Relaxed point defects in Ag5BiO4 (P21/c)

Each is one defect in a periodic cell, named by the atoms that it adds and removes. Nearby atoms may have rearranged, and its site needn't be the most stable one. Unless it was free, the lattice is the bulk crystal's, which may come from another functional.

O in place of one Ag atom (Ag39Bi8O33, charge +1, atomic moments summing to 1.9 μB), loosely relaxed in r2SCAN:
80
Lattice="5.9024 -8.885 -0.0007 5.9024 8.885 -0.0007 0.3247 0 12.5687" pbc="T T T"
Ag 2.973 -4.456 0.048
Ag 11.743 -0.045 0.05
Ag 8.812 -4.404 0.091
O 9.247 -1.055 0.693
O 7.034 -3.085 0.767
O 2.973 -1.205 0.797
Ag 4.573 -2.344 1.471
Bi 8.673 0.948 1.574
Bi 2.719 1.035 1.595
O 4.891 1.162 1.557
O 10.825 1.219 1.592
O 8.381 3.156 1.626
Ag 4.517 6.431 1.588
Ag 7.419 6.42 1.603
Ag 5.756 -5.695 1.673
O 2.357 3.225 1.676
O 6.271 -3.563 1.821
Ag 5.694 3.151 1.866
O 5.953 5.19 2.458
Ag 3.278 -4.522 3.12
Ag 5.726 -0.091 3.115
Ag 11.671 -0.079 3.121
Ag 3.231 4.348 3.243
O 8.94 0.805 3.874
O 3.025 0.855 3.882
Ag 3.185 -1.242 4.455
Ag 9.211 -1.226 4.537
Bi 6.197 -3.363 4.736
O 4.043 -3.261 4.679
O 6.566 -1.224 4.67
Ag 4.488 2.06 4.75
Ag 10.393 2.062 4.725
O 6.598 7.656 4.686
Ag 7.489 2.03 4.754
Ag 1.577 2.068 4.779
Bi 6.241 5.482 4.763
O 4.074 5.632 4.8
O 5.966 -5.606 5.565
O 5.991 3.232 5.584
Ag 6.076 -8.865 6.301
Ag 6.051 0.022 6.292
Ag 3.115 4.444 6.321
Ag 9.005 4.437 6.266
O 6.185 -3.19 6.87
O 6.158 5.668 7.036
O 8.049 -5.626 7.84
Ag 4.655 -2.033 7.775
Ag 7.659 -2.001 7.763
Ag 10.556 -2.009 7.834
O 8.049 3.275 7.835
O 5.546 -7.617 7.92
Bi 5.891 -5.487 7.863
Ag 1.75 -2.041 7.873
O 5.518 1.24 7.925
Bi 5.881 3.406 7.871
Ag 2.977 1.237 8.142
Ag 8.829 1.256 8.098
O 9.086 -0.797 8.678
O 3.223 -0.852 8.752
Ag 8.858 -4.339 9.414
Ag 8.883 4.537 9.408
Ag 0.438 0.102 9.499
Ag 6.341 0.085 9.481
O 6.138 -5.275 10.157
O 6.128 3.644 10.176
Ag 6.344 5.723 10.732
Ag 6.342 -3.187 10.782
Ag 4.674 -6.482 11.041
O 3.778 -3.204 11.005
O 9.656 -3.211 11.017
Bi 3.421 -1.042 11.046
Bi 9.311 -1.033 11.038
Ag 7.58 2.422 11.045
Ag 7.581 -6.482 11.055
O 1.265 -1.172 11.058
O 7.145 -1.152 11.068
Ag 4.665 2.5 11.122
O 3.189 1.248 11.888
O 9.056 1.206 11.85
Ag 6.193 0.062 12.561

O in place of one Ag atom (Ag39Bi8O33, charge -1), loosely relaxed in r2SCAN:
80
Lattice="5.9024 -8.885 -0.0007 5.9024 8.885 -0.0007 0.3247 0 12.5687" pbc="T T T"
Ag 8.837 -4.422 0.039
Ag 8.802 4.42 0.009
O 8.704 -1.394 0.729
O 3.079 -1.286 0.726
O 7.485 -0.919 1.48
O 4.932 1.174 1.516
O 11.039 1.157 1.49
Ag 7.41 6.471 1.535
Ag 4.637 -2.426 1.552
Bi 2.791 1.032 1.557
Bi 8.782 1.11 1.57
O 2.496 3.195 1.643
Ag 10.24 -2.388 1.709
O 8.211 3.251 1.663
Ag 5.776 -5.712 1.924
Ag 5.758 3.189 1.858
O 5.903 5.325 2.439
O 5.935 -3.706 2.512
Ag 5.774 -0.067 3.101
Ag 11.752 -0.098 3.09
Ag 3.257 -4.474 3.199
Ag 3.234 4.327 3.257
O 3.012 0.795 3.869
O 8.944 0.845 3.859
Ag 9.129 -1.253 4.439
Ag 3.318 -1.251 4.48
Bi 6.301 -3.388 4.647
O 6.625 -1.22 4.668
Ag 4.478 2.017 4.721
Ag 7.475 2.04 4.737
Ag 10.397 2.065 4.716
Bi 6.255 5.483 4.71
O 6.584 7.645 4.695
O 4.126 -3.233 4.819
Ag 1.579 2.021 4.755
O 4.088 5.638 4.798
O 5.989 -5.646 5.542
O 5.957 3.228 5.542
Ag 3.126 -4.445 6.287
Ag 8.998 -4.443 6.303
Ag 6.065 -0.016 6.275
Ag 11.951 -0.004 6.297
O 6.196 5.637 7.011
O 6.219 -3.267 7.056
O 8.034 -5.677 7.802
Bi 5.871 -5.478 7.815
Ag 1.785 -2.059 7.836
Ag 4.698 -2.068 7.83
Ag 10.601 -2.054 7.845
O 8.021 3.233 7.782
Bi 5.855 3.392 7.821
O 5.515 -7.666 7.916
Ag 7.696 -2.064 7.862
O 5.497 1.232 7.861
Ag 2.947 1.208 8.126
Ag 8.917 1.26 8.138
O 3.238 -0.853 8.719
O 9.154 -0.834 8.742
Ag 8.879 -4.422 9.381
Ag 6.335 0.076 9.408
Ag 8.864 4.485 9.362
Ag 0.472 0.051 9.467
O 6.124 -5.314 10.118
O 6.123 3.575 10.118
Ag 6.348 -3.23 10.647
Ag 6.339 5.652 10.716
O 3.803 -3.274 10.938
O 9.708 -3.262 10.936
O 7.174 -1.247 10.891
Ag 4.639 -6.516 10.973
Ag 7.574 -6.512 11.014
O 1.319 -1.256 11.01
Bi 3.494 -1.098 11.035
Bi 9.313 -1.096 10.983
Ag 7.573 2.347 10.976
Ag 4.661 2.378 11.033
O 9.052 1.137 11.783
O 3.149 1.164 11.832
Ag 6.208 0.028 12.448
Ag 0.383 -0.073 12.534

O in place of one Ag atom (Ag39Bi8O33, charge -3), loosely relaxed in r2SCAN:
80
Lattice="5.9024 -8.885 -0.0007 5.9024 8.885 -0.0007 0.3247 0 12.5687" pbc="T T T"
Ag 6.029 0.045 0.025
Ag 3.009 4.458 0.064
O 2.967 -1.272 0.702
O 8.8 -1.131 0.731
O 5.294 -7.794 1.105
O 4.934 1.161 1.5
O 8.04 3.473 1.508
Ag 7.335 6.422 1.538
Ag 4.458 -2.408 1.599
Ag 7.363 -2.363 1.57
Bi 2.789 0.982 1.607
Bi 9.077 1.386 1.631
Ag 10.306 -2.235 1.65
O 2.532 3.19 1.677
Ag 5.768 3.181 1.873
Ag 6.233 -5.953 2.267
O 5.924 -3.574 2.451
O 5.797 5.357 2.516
Ag 5.918 -0.141 3.03
Ag 3.087 -4.423 3.206
O 10.175 2.409 3.197
Ag 3.296 4.38 3.27
O 8.279 0.37 3.464
Ag 11.174 0.569 3.842
O 3.118 0.848 3.934
Ag 8.98 -1.411 4.299
Ag 3.401 -1.204 4.522
Ag 7.543 1.954 4.6
Bi 6.18 -3.556 4.723
O 6.412 -1.402 4.746
Ag 4.615 2.104 4.671
Bi 6.258 5.66 4.727
O 6.438 7.819 4.708
O 4.031 -3.268 4.864
Ag 1.646 2.013 4.881
O 4.083 5.645 4.891
O 6.15 3.285 5.469
O 6.04 -5.752 5.728
Ag 6.034 -0.043 6.255
Ag 8.983 4.392 6.311
Ag 8.998 -4.467 6.361
Ag 6.083 -8.846 6.463
O 6.229 -3.277 7.059
O 6.218 5.659 7.065
Bi 5.859 3.38 7.72
Ag 4.719 -2.059 7.829
O 8.016 3.212 7.81
O 8.057 -5.643 7.924
Bi 5.872 -5.476 7.866
Ag 7.702 -2.066 7.862
Ag 10.607 -2.059 7.911
Ag 1.821 -2.04 7.868
O 5.551 1.215 7.853
O 5.51 -7.644 8.081
Ag 2.979 1.249 8.156
Ag 8.925 1.253 8.207
O 3.292 -0.814 8.724
O 9.132 -0.85 8.756
Ag 8.904 4.505 9.341
Ag 6.401 0.062 9.43
Ag 8.917 -4.37 9.466
Ag 0.539 0.038 9.526
O 6.006 3.574 10.019
O 6.193 -5.238 10.234
Ag 6.389 5.59 10.677
Ag 6.486 -3.198 10.79
O 3.918 -3.221 10.863
O 1.46 -1.383 10.906
Ag 7.502 2.392 10.859
Ag 4.64 -6.438 10.952
O 9.785 -3.22 11.011
O 7.228 -1.184 11.029
Bi 3.594 -1.076 11.016
Ag 4.615 2.371 11.016
Ag 7.578 -6.51 11.102
Bi 9.406 -0.991 11.102
O 8.996 1.196 11.548
O 3.16 1.146 11.886
Ag 9.04 4.514 12.433
Ag 6.367 8.61 12.412

O in place of one Ag atom (Ag39Bi8O33, charge +2, atomic moments summing to 0.9 μB), loosely relaxed in r2SCAN:
80
Lattice="5.9024 -8.885 -0.0007 5.9024 8.885 -0.0007 0.3247 0 12.5687" pbc="T T T"
Ag 2.989 -4.437 -0.001
Ag 11.763 -0.059 0.024
Ag 5.837 0.068 0.018
Ag 3.02 4.411 0.083
O 6.96 -3.231 0.53
O 2.959 -1.197 0.795
O 9.026 -1.123 0.798
Ag 4.572 -2.286 1.531
O 6.284 -3.579 1.611
Bi 2.726 1.032 1.612
Bi 8.687 1.002 1.577
O 4.899 1.187 1.585
O 10.835 1.15 1.555
O 8.444 3.198 1.601
Ag 7.396 6.43 1.563
Ag 4.467 6.455 1.595
Ag 5.85 -5.777 1.688
O 2.372 3.231 1.696
Ag 5.637 3.208 1.84
O 5.932 5.234 2.439
Ag 3.312 -4.496 3.119
Ag 5.733 -0.061 3.144
Ag 11.66 -0.091 3.133
Ag 3.213 4.351 3.278
O 8.922 0.84 3.824
O 3.001 0.856 3.889
Ag 3.177 -1.231 4.477
Ag 9.163 -1.219 4.491
O 4.033 -3.244 4.708
O 6.595 -1.214 4.668
Ag 7.473 2.05 4.735
Ag 10.387 2.085 4.699
O 6.578 7.677 4.718
Bi 6.186 -3.353 4.756
Ag 1.553 2.073 4.783
Ag 4.469 2.055 4.772
Bi 6.208 5.51 4.772
O 4.04 5.651 4.812
O 5.953 -5.581 5.57
O 5.98 3.242 5.578
Ag 9.019 -4.437 6.335
Ag 6.087 0.016 6.3
Ag 11.939 0.032 6.321
Ag 8.994 4.438 6.266
O 6.229 -3.164 6.875
O 6.15 5.676 7.036
O 8.059 -5.635 7.842
Ag 4.68 -2.026 7.778
Ag 7.701 -1.981 7.828
O 8.062 3.258 7.822
O 5.509 -7.598 7.928
Bi 5.899 -5.467 7.866
Ag 1.758 -2.035 7.858
Ag 10.587 -2.021 7.941
O 5.531 1.24 7.911
Bi 5.895 3.407 7.858
Ag 2.986 1.234 8.142
Ag 8.876 1.261 8.218
O 3.234 -0.854 8.747
O 9.136 -0.809 8.856
Ag 8.884 -4.361 9.415
Ag 8.893 4.54 9.378
Ag 0.429 0.107 9.488
Ag 6.337 0.093 9.471
O 6.149 -5.269 10.173
O 6.151 3.628 10.179
Ag 6.391 5.698 10.723
Ag 6.295 -3.18 10.762
Ag 4.689 -6.506 11.023
O 3.795 -3.186 10.958
O 9.684 -3.245 11.02
O 1.259 -1.178 11.036
Bi 3.42 -1.031 11.029
Ag 7.621 2.39 10.999
Ag 7.599 -6.473 11.057
O 7.078 -1.143 11.08
Bi 9.234 -1.093 11.137
Ag 4.703 2.465 11.111
O 9.088 1.135 11.791
O 3.204 1.257 11.892

O in place of one Ag atom (Ag39Bi8O33, charge -2, atomic moments summing to 0.9 μB), loosely relaxed in r2SCAN:
80
Lattice="5.9024 -8.885 -0.0007 5.9024 8.885 -0.0007 0.3247 0 12.5687" pbc="T T T"
Ag 6.005 0.037 0.016
Ag 2.982 4.447 0.041
O 3.04 -1.296 0.733
O 8.844 -1.114 0.759
O 5.423 -7.672 1.12
O 4.94 1.176 1.497
O 8.02 3.354 1.538
Ag 4.517 -2.488 1.595
Ag 7.407 -2.372 1.586
Bi 2.8 0.937 1.594
Bi 9.111 1.366 1.607
O 2.419 3.171 1.632
Ag 7.385 6.426 1.551
Ag 4.437 6.611 1.61
Ag 5.689 3.219 1.861
Ag 6.145 -5.874 2.092
O 6.001 -3.666 2.447
O 5.838 5.345 2.474
Ag 5.886 -0.15 3.019
O 4.371 -6.413 3.154
Ag 3.04 -4.452 3.217
Ag 3.248 4.361 3.222
O 8.275 0.476 3.453
Ag 11.158 0.619 3.881
O 3.091 0.825 3.928
Ag 8.941 -1.373 4.259
Ag 3.419 -1.203 4.53
Ag 7.446 1.997 4.564
O 6.437 -1.394 4.703
Ag 4.564 2.098 4.685
Bi 6.208 5.676 4.727
O 6.341 7.835 4.721
Bi 6.169 -3.56 4.767
O 4.022 -3.264 4.835
O 4.036 5.647 4.828
Ag 1.651 1.999 4.901
O 6.085 3.312 5.466
O 6.072 -5.733 5.722
Ag 6.036 -0.048 6.234
Ag 8.999 -4.455 6.347
Ag 8.972 4.456 6.331
Ag 6.058 -8.839 6.489
O 6.195 5.663 7.049
O 6.211 -3.249 7.056
Bi 5.865 3.371 7.732
Ag 4.703 -2.039 7.83
O 5.566 1.201 7.848
O 8.021 3.222 7.796
O 8.08 -5.631 7.924
Bi 5.897 -5.483 7.861
Ag 7.695 -2.058 7.876
Ag 10.595 -2.06 7.923
Ag 1.803 -2.043 7.869
O 5.529 -7.634 8.114
Ag 2.997 1.257 8.189
Ag 8.941 1.27 8.237
O 3.27 -0.822 8.749
O 9.127 -0.846 8.781
Ag 8.898 4.496 9.346
Ag 6.411 0.061 9.439
Ag 8.932 -4.358 9.461
Ag 0.55 0.019 9.545
O 6.027 3.556 10.035
O 6.212 -5.245 10.223
Ag 6.404 5.572 10.683
Ag 6.487 -3.202 10.796
Ag 4.654 -6.434 10.948
O 3.895 -3.269 10.906
Ag 7.522 2.376 10.881
O 9.786 -3.205 11.016
O 1.453 -1.399 10.95
Bi 3.593 -1.128 11.022
Ag 4.63 2.352 11.015
Ag 7.607 -6.527 11.071
O 7.238 -1.188 11.052
Bi 9.41 -0.991 11.099
O 9.027 1.217 11.626
O 3.176 1.117 11.877
Ag 0.525 -0.233 12.447
Ag 9.027 4.458 12.48

O in place of one Bi atom (Ag40Bi7O33, charge +1), loosely relaxed in r2SCAN:
80
Lattice="5.9024 -8.885 -0.0007 5.9024 8.885 -0.0007 0.3247 0 12.5687" pbc="T T T"
Ag 8.715 -4.389 0.034
O 3.094 -1.21 0.694
O 8.913 -1.107 0.829
O 4.846 1.304 1.391
Ag 7.523 6.365 1.446
Ag 6.01 -5.605 1.533
O 11.026 0.835 1.482
Bi 2.698 0.998 1.5
Bi 8.937 1.177 1.495
O 3.855 -5.603 1.585
O 2.246 3.233 1.625
Ag 4.528 6.461 1.567
Ag 5.462 3.293 1.772
Ag 4.545 -2.186 1.881
Ag 7.498 -2.156 1.926
O 6.045 5.202 2.376
Ag 5.833 0.133 3.003
O 6.042 -3.111 3.141
Ag 3.274 -4.481 3.236
Ag 11.688 -0.221 3.166
Ag 2.999 4.39 3.245
O 8.983 0.742 3.812
O 3.156 0.802 3.807
Ag 9.177 -1.303 4.401
Ag 3.024 -1.232 4.38
O 6.067 -2.602 4.497
O 6.681 -1.293 4.492
Ag 7.543 1.941 4.701
Ag 1.674 1.964 4.745
Ag 4.571 2.039 4.71
Ag 10.428 2.026 4.691
O 2.624 -3.279 4.792
Bi 6.199 5.476 4.753
O 3.919 5.59 4.76
O 6.436 7.647 4.85
O 6.067 -5.791 5.544
O 6.113 3.204 5.51
Ag 6.06 -0.13 6.212
Ag 8.823 -4.4 6.256
Ag 11.872 0.071 6.413
Ag 9.027 4.318 6.43
O 6.209 5.504 7.022
O 6.208 -3.301 7.273
Bi 5.914 -5.439 7.681
O 8.064 -5.679 7.797
Ag 1.753 -2.091 7.806
Ag 4.675 -2.074 7.841
O 5.577 1.107 7.832
Bi 5.873 3.273 7.815
Ag 7.703 -2.093 7.922
O 8.018 3.086 7.938
Ag 4.724 6.725 7.879
O 5.373 -7.588 8.025
Ag 2.893 1.194 8.053
Ag 8.872 1.131 8.21
O 3.198 -0.84 8.645
O 9.198 -0.921 8.777
Ag 8.887 -4.4 9.385
Ag 8.871 4.482 9.377
Ag 6.379 0.026 9.46
Ag 0.431 0.075 9.455
O 6.093 -5.249 9.962
O 6.074 3.555 10.089
Ag 6.374 -3.189 10.628
Ag 6.37 5.636 10.59
Ag 4.639 -6.491 10.817
O 3.847 -3.141 10.827
O 1.336 -1.285 10.906
Bi 3.479 -1.013 10.933
Ag 7.495 -6.444 10.962
O 9.682 -3.229 10.994
Ag 4.595 2.437 11.048
Ag 7.554 2.386 10.996
O 7.195 -1.197 11.083
Bi 9.353 -1.071 11.073
O 3.061 1.246 11.832
O 9.1 1.242 11.789
Ag 3.958 -4.289 12.549
Ag 6.223 0.079 12.524
Ag 6.279 8.603 12.499

O in place of one Bi atom (Ag40Bi7O33, charge -1), loosely relaxed in r2SCAN:
80
Lattice="5.9024 -8.885 -0.0007 5.9024 8.885 -0.0007 0.3247 0 12.5687" pbc="T T T"
Ag 8.665 -4.359 0.05
O 3.106 -1.185 0.682
O 8.894 -1.087 0.823
Ag 7.512 6.363 1.338
O 4.822 1.291 1.378
O 10.997 0.87 1.462
Bi 2.669 0.999 1.514
Bi 8.893 1.175 1.498
Ag 4.511 6.482 1.536
O 3.796 -5.595 1.554
Ag 5.976 -5.602 1.569
O 2.223 3.233 1.633
Ag 5.453 3.286 1.663
Ag 4.529 -2.203 1.87
Ag 7.479 -2.152 1.904
O 6.037 5.188 2.211
Ag 5.782 0.127 3.023
O 6.035 -3.167 3.087
Ag 11.721 -0.21 3.119
Ag 3.003 4.392 3.24
Ag 3.312 -4.479 3.255
O 9.019 0.745 3.79
O 3.185 0.812 3.794
O 6.656 -1.335 4.439
Ag 9.227 -1.303 4.4
Ag 3.119 -1.22 4.417
O 6.042 -2.652 4.453
Ag 7.576 1.882 4.747
Ag 1.689 1.955 4.749
Ag 10.47 2.03 4.662
Ag 4.576 2.07 4.719
Bi 6.238 5.455 4.715
O 2.662 -3.255 4.794
O 3.906 5.569 4.758
O 6.464 7.627 4.784
O 6.094 -5.754 5.501
O 6.15 3.123 5.574
Ag 8.807 -4.419 6.242
Ag 6.028 -0.178 6.187
Ag 11.873 -0.009 6.37
Ag 3.201 -4.493 6.478
O 6.187 5.511 6.977
O 6.18 -3.293 7.225
Bi 5.84 -5.449 7.653
O 8.014 -5.661 7.797
Ag 1.724 -2.107 7.81
Ag 4.64 -2.088 7.831
O 5.551 1.088 7.819
Bi 5.876 3.271 7.806
Ag 4.68 6.708 7.834
Ag 7.675 -2.107 7.909
O 5.45 -7.672 7.98
Ag 2.89 1.218 8.02
O 8.013 3.106 7.968
Ag 8.92 1.158 8.203
O 3.171 -0.832 8.644
O 9.163 -0.938 8.774
Ag 8.881 -4.387 9.373
Ag 0.446 0.037 9.45
Ag 6.387 0.036 9.444
Ag 8.857 4.506 9.402
O 6.07 -5.224 9.988
O 6.041 3.587 10.151
Ag 6.41 -3.197 10.656
Ag 6.379 5.642 10.656
Ag 4.612 -6.49 10.798
O 3.855 -3.096 10.827
O 1.356 -1.277 10.928
Bi 3.505 -0.964 10.907
Ag 7.471 -6.433 10.951
O 9.659 -3.209 11.006
Bi 9.351 -1.051 11.046
Ag 7.523 2.431 11.045
O 7.191 -1.188 11.074
Ag 4.559 2.467 11.078
O 3.025 1.26 11.841
O 9.066 1.265 11.788
Ag 3.925 -4.283 12.521
Ag 6.234 0.064 12.54
Ag 6.27 8.646 12.484

O in place of one Bi atom (Ag40Bi7O33, charge -3), loosely relaxed in r2SCAN:
80
Lattice="5.9024 -8.885 -0.0007 5.9024 8.885 -0.0007 0.3247 0 12.5687" pbc="T T T"
Ag 2.978 4.437 0.069
O 3.171 -1.166 0.71
O 8.969 -1.293 0.78
O 4.905 1.325 1.289
Ag 1.641 -2.375 1.47
Bi 2.758 1.091 1.536
O 10.856 1.144 1.482
O 8.434 3.114 1.546
Ag 4.592 -2.427 1.599
Bi 8.684 0.971 1.603
Ag 4.605 6.459 1.6
Ag 7.459 -2.485 1.661
O 2.513 3.225 1.719
Ag 5.671 3.305 1.684
Ag 5.652 -5.704 1.796
O 5.962 -3.726 2.4
O 6.141 5.268 2.355
Ag 5.777 0.081 2.852
Ag 11.772 -0.073 3.066
Ag 3.168 -4.586 3.182
Ag 3.247 4.408 3.345
O 3.244 0.807 3.766
O 9.052 0.868 3.871
O 7.37 -1.883 4.426
Ag 3.369 -1.242 4.381
Ag 9.525 -1.163 4.495
O 6.15 -1.032 4.586
Ag 4.618 -6.765 4.668
Ag 4.636 2.051 4.694
Bi 6.347 5.492 4.731
O 4.222 5.691 4.713
O 6.677 7.668 4.653
Ag 6.68 -3.855 4.784
O 3.205 -3.28 4.805
Ag 1.766 1.917 4.767
Ag 7.601 1.974 4.878
O 6.185 -5.785 5.586
O 6.077 3.151 5.672
Ag 6.037 8.841 6.28
Ag 5.989 0.001 6.397
Ag 9.006 4.344 6.452
O 6.183 5.612 7.043
O 6.198 -3.378 7.208
Bi 5.947 -5.528 7.799
Ag 10.562 -2.074 7.822
O 5.462 -7.768 7.944
Ag 4.682 -2.155 7.853
Ag 1.761 -2.092 7.87
Ag 7.651 -2.144 7.925
Bi 5.839 3.384 7.876
O 8.056 -5.772 7.951
O 8.009 3.165 7.977
O 5.552 1.21 8.055
Ag 2.908 1.156 8.165
Ag 8.933 1.204 8.227
O 3.238 -0.889 8.708
O 9.103 -0.912 8.783
Ag 8.887 -4.435 9.382
Ag 8.9 4.507 9.44
Ag 0.452 0.002 9.492
Ag 6.437 0.018 9.538
O 6.013 -5.303 10.146
O 6.144 3.609 10.21
Ag 6.396 -3.263 10.748
Ag 6.426 5.663 10.795
Ag 7.499 -6.477 11.011
O 9.735 -3.287 10.956
O 3.848 -3.172 10.967
Bi 3.527 -1.025 11.002
Ag 10.513 2.318 11.028
O 7.264 -1.292 11.085
O 1.366 -1.232 11.063
Bi 9.418 -1.133 11.059
Ag 4.648 2.425 11.068
Ag 7.571 2.364 11.076
O 3.094 1.232 11.823
O 9.026 1.108 11.874
Ag 6.257 -0.054 12.535
Ag 3.365 -4.46 12.564
Ag 0.36 -0.052 12.564

O in place of one Bi atom (Ag40Bi7O33, charge -5), loosely relaxed in r2SCAN:
80
Lattice="5.9024 -8.885 -0.0007 5.9024 8.885 -0.0007 0.3247 0 12.5687" pbc="T T T"
Ag 6 -0.402 0.048
Ag 5.902 8.829 0.036
O 6.2 -3.87 0.719
O 8.826 -1.235 0.714
O 2.929 -1.297 0.858
Ag 5.535 -5.754 1.158
Ag 4.566 -2.65 1.238
O 10.734 1.149 1.438
O 3.737 3.02 1.49
O 8.179 3.148 1.539
O 5.003 0.605 1.569
Bi 8.552 0.926 1.55
Bi 2.911 0.985 1.588
Ag 5.958 3.117 1.596
Ag 10.234 -2.359 1.738
Ag 7.27 6.49 1.656
Ag 7.263 -2.331 2.156
O 5.803 5.36 2.594
Ag 8.683 -4.694 2.933
Ag 11.595 -0.022 3.116
Ag 8.92 4.386 3.096
Ag 5.829 -0.169 3.35
O 9.08 0.888 3.715
O 3.131 0.904 3.856
O 7.68 -3.36 4.047
Ag 8.94 -1.336 4.386
Ag 3.313 -1.156 4.444
Ag 10.424 2.183 4.619
O 3.134 -3.212 4.706
Ag 1.611 2.085 4.733
Ag 4.535 2.201 4.711
O 6.655 7.841 4.698
Ag 7.549 1.948 4.809
Bi 6.246 5.669 4.856
O 6.847 -0.622 5.043
O 4.295 6.11 5.54
O 5.994 -5.686 5.593
O 6.063 3.256 5.622
Ag 8.513 -4.273 5.928
Ag 6.066 -8.783 6.34
Ag 8.968 4.276 6.28
Ag 5.997 0.247 6.634
O 6.478 5.627 7.227
O 6.142 -3.272 7.335
O 7.946 -5.6 7.739
Bi 5.784 -5.412 7.742
Ag 10.648 -2.029 7.788
Bi 5.801 3.515 7.834
Ag 7.675 -2.042 7.894
O 7.953 3.129 7.864
O 5.443 -7.661 7.985
Ag 4.698 -1.962 7.964
Ag 1.88 -1.921 8.004
Ag 8.798 1.178 8.154
Ag 2.868 1.359 8.22
O 5.333 1.38 8.254
O 9.161 -0.842 8.764
O 3.272 -0.67 8.884
Ag 8.816 -4.372 9.277
Ag 8.851 4.48 9.299
Ag 0.417 0.085 9.512
Ag 6.359 0.071 9.564
O 6.093 -5.364 10.093
O 6.105 3.668 10.136
O 9.684 -3.232 10.837
Ag 6.367 5.712 10.768
Ag 6.52 -3.38 10.917
O 3.648 -3.245 10.908
Ag 4.643 2.336 10.898
Ag 7.56 -6.502 11.041
O 7.292 -1.287 10.964
Bi 9.436 -1.073 11.02
Ag 7.517 2.382 10.979
Ag 10.511 2.369 10.979
O 1.311 -1.186 11.075
Bi 3.482 -1.079 11.115
O 3.163 1.159 11.819
O 8.995 1.173 11.784
Ag 3.659 4.433 12.535
Ag 8.961 4.417 12.495

O in place of one Bi atom (Ag40Bi7O33, charge -2, atomic moments summing to 0.9 μB), loosely relaxed in r2SCAN:
80
Lattice="5.9024 -8.885 -0.0007 5.9024 8.885 -0.0007 0.3247 0 12.5687" pbc="T T T"
Ag 3.054 -4.464 0.015
Ag 2.939 4.415 0.047
O 3.265 -1.226 0.729
O 8.975 -1.285 0.768
O 4.919 1.327 1.313
Ag 1.704 -2.387 1.522
Bi 2.779 1.036 1.513
O 10.884 1.181 1.498
Bi 8.713 1.014 1.58
O 8.425 3.163 1.602
Ag 4.629 6.465 1.555
Ag 4.669 -2.457 1.723
Ag 7.529 -2.472 1.72
O 2.457 3.18 1.69
Ag 5.701 3.309 1.682
Ag 5.778 -5.712 1.966
O 6.14 5.286 2.364
O 6.107 -3.7 2.615
Ag 5.805 0.077 2.854
Ag 11.787 -0.088 3.053
Ag 3.227 -4.572 3.224
Ag 3.25 4.356 3.278
O 3.178 0.716 3.779
O 8.986 0.845 3.868
Ag 3.371 -1.346 4.381
Ag 9.51 -1.179 4.421
O 7.352 -1.842 4.663
O 6.354 -0.794 4.687
Ag 1.697 1.89 4.711
Ag 4.548 1.982 4.714
Ag 10.473 2.049 4.687
Bi 6.261 5.461 4.729
O 4.174 5.66 4.664
O 6.624 7.625 4.655
Ag 6.301 -3.653 4.838
O 3.815 -3.357 4.825
Ag 7.541 2 4.862
O 6.134 -5.783 5.523
O 5.969 3.145 5.651
Ag 6.033 8.832 6.281
Ag 8.934 4.378 6.364
Ag 5.99 0.101 6.535
O 6.249 -3.375 7.045
O 6.121 5.653 7.014
Bi 5.959 -5.557 7.762
Ag 4.686 -2.187 7.754
Ag 1.744 -2.097 7.84
Ag 10.521 -2.035 7.826
O 5.452 -7.754 7.932
O 8.062 -5.813 7.905
Ag 7.634 -2.111 7.874
O 7.962 3.218 7.891
Bi 5.786 3.433 7.887
Ag 2.886 1.1 8.16
Ag 8.884 1.24 8.185
O 5.477 1.276 8.174
O 3.256 -0.952 8.696
O 9.055 -0.873 8.777
Ag 8.863 -4.446 9.337
Ag 8.899 4.493 9.393
Ag 0.448 0.002 9.488
Ag 6.414 0.029 9.577
O 6.054 -5.317 10.111
O 6.144 3.627 10.201
Ag 6.389 -3.261 10.686
Ag 6.434 5.667 10.789
O 9.669 -3.298 10.934
Ag 7.531 -6.509 10.977
O 3.846 -3.223 10.952
Bi 3.531 -1.071 10.992
Bi 9.399 -1.142 11.043
Ag 10.532 2.336 10.989
O 7.244 -1.297 11.098
O 1.362 -1.237 11.074
Ag 4.661 2.415 11.061
Ag 7.584 2.384 11.057
O 3.119 1.197 11.812
O 9.051 1.138 11.854
Ag 6.263 -0.041 12.544
Ag 0.368 -0.033 12.567
